Relaxed crystal structures

Gd2CCl (R-3m), relaxed in r2SCAN:
{"group": "R-3m", "cell": {"a": 3.698, "c": 20.541}, "sites": [["Gd", "6c", 0, 0, 0.2705], ["C", "3a", 0, 0, 0], ["Cl", "3b", 0, 0, 0.5]]}

Gd2CI (R-3m), relaxed in r2SCAN:
{"group": "R-3m", "cell": {"a": 3.827, "c": 22.483}, "sites": [["Gd", "6c", 0, 0, 0.2775], ["C", "3a", 0, 0, 0], ["I", "3b", 0, 0, 0.5]]}

Gd2C2I (C2/m), relaxed in r2SCAN:
{"group": "C2/m", "cell": {"a": 7.526, "b": 3.811, "c": 8.675, "beta": 121.08}, "sites": [["Gd", "4i", 0.4611, 0, 0.1703], ["C", "4i", 0.1059, 0, 0.044], ["I", "2c", 0, 0, 0.5]]}

Gd2ThC2I (P-3m1), relaxed in r2SCAN:
{"group": "P-3m1", "cell": {"a": 3.803, "c": 10.66}, "sites": [["Th", "1a", 0, 0, 0], ["C", "2d", "1/3", "2/3", 0.1536], ["Gd", "2d", "2/3", "1/3", 0.2648], ["I", "1b", 0, 0, 0.5]]}

Gd3CNBr (P3m1), relaxed in r2SCAN:
{"group": "P3m1", "cell": {"a": 3.663, "c": 10.065}, "sites": [["Gd", "1a", 0, 0, 0], ["C", "1b", "1/3", "2/3", 0.1516], ["Gd", "1c", "2/3", "1/3", 0.2686], ["Br", "1a", 0, 0, 0.5087], ["Gd", "1b", "1/3", "2/3", 0.7339], ["N", "1c", "2/3", "1/3", 0.8355]]}

Gd2CF (R-3m), relaxed in r2SCAN:
{"group": "R-3m", "cell": {"a": 3.623, "c": 17.806}, "sites": [["Gd", "6c", 0, 0, 0.2593], ["C", "3a", 0, 0, 0], ["F", "3b", 0, 0, 0.5]]}

GdScCBr (R3m), relaxed in r2SCAN:
{"group": "R3m", "cell": {"a": 3.593, "c": 20.703}, "sites": [["Gd", "3a", 0, 0, 0.2664], ["Sc", "3a", 0, 0, 0.7168], ["C", "3a", 0, 0, 0.0001], ["Br", "3a", 0, 0, 0.4864]]}

Gd2ScC2I (P-3m1), relaxed in r2SCAN:
{"group": "P-3m1", "cell": {"a": 3.672, "c": 10.287}, "sites": [["Sc", "1a", 0, 0, 0], ["C", "2d", "1/3", "2/3", 0.1387], ["Gd", "2d", "2/3", "1/3", 0.2495], ["I", "1b", 0, 0, 0.5]]}

Gd2ZrC2Cl (P-3m1), relaxed in r2SCAN:
{"group": "P-3m1", "cell": {"a": 3.533, "c": 9.7}, "sites": [["Zr", "1a", 0, 0, 0], ["C", "2d", "1/3", "2/3", 0.1412], ["Gd", "2d", "2/3", "1/3", 0.2725], ["Cl", "1b", 0, 0, 0.5]]}

Gd2CBr (R-3m), relaxed in r2SCAN:
{"group": "R-3m", "cell": {"a": 3.741, "c": 21.438}, "sites": [["Gd", "6c", 0, 0, 0.2737], ["C", "3a", 0, 0, 0], ["Br", "3b", 0, 0, 0.5]]}
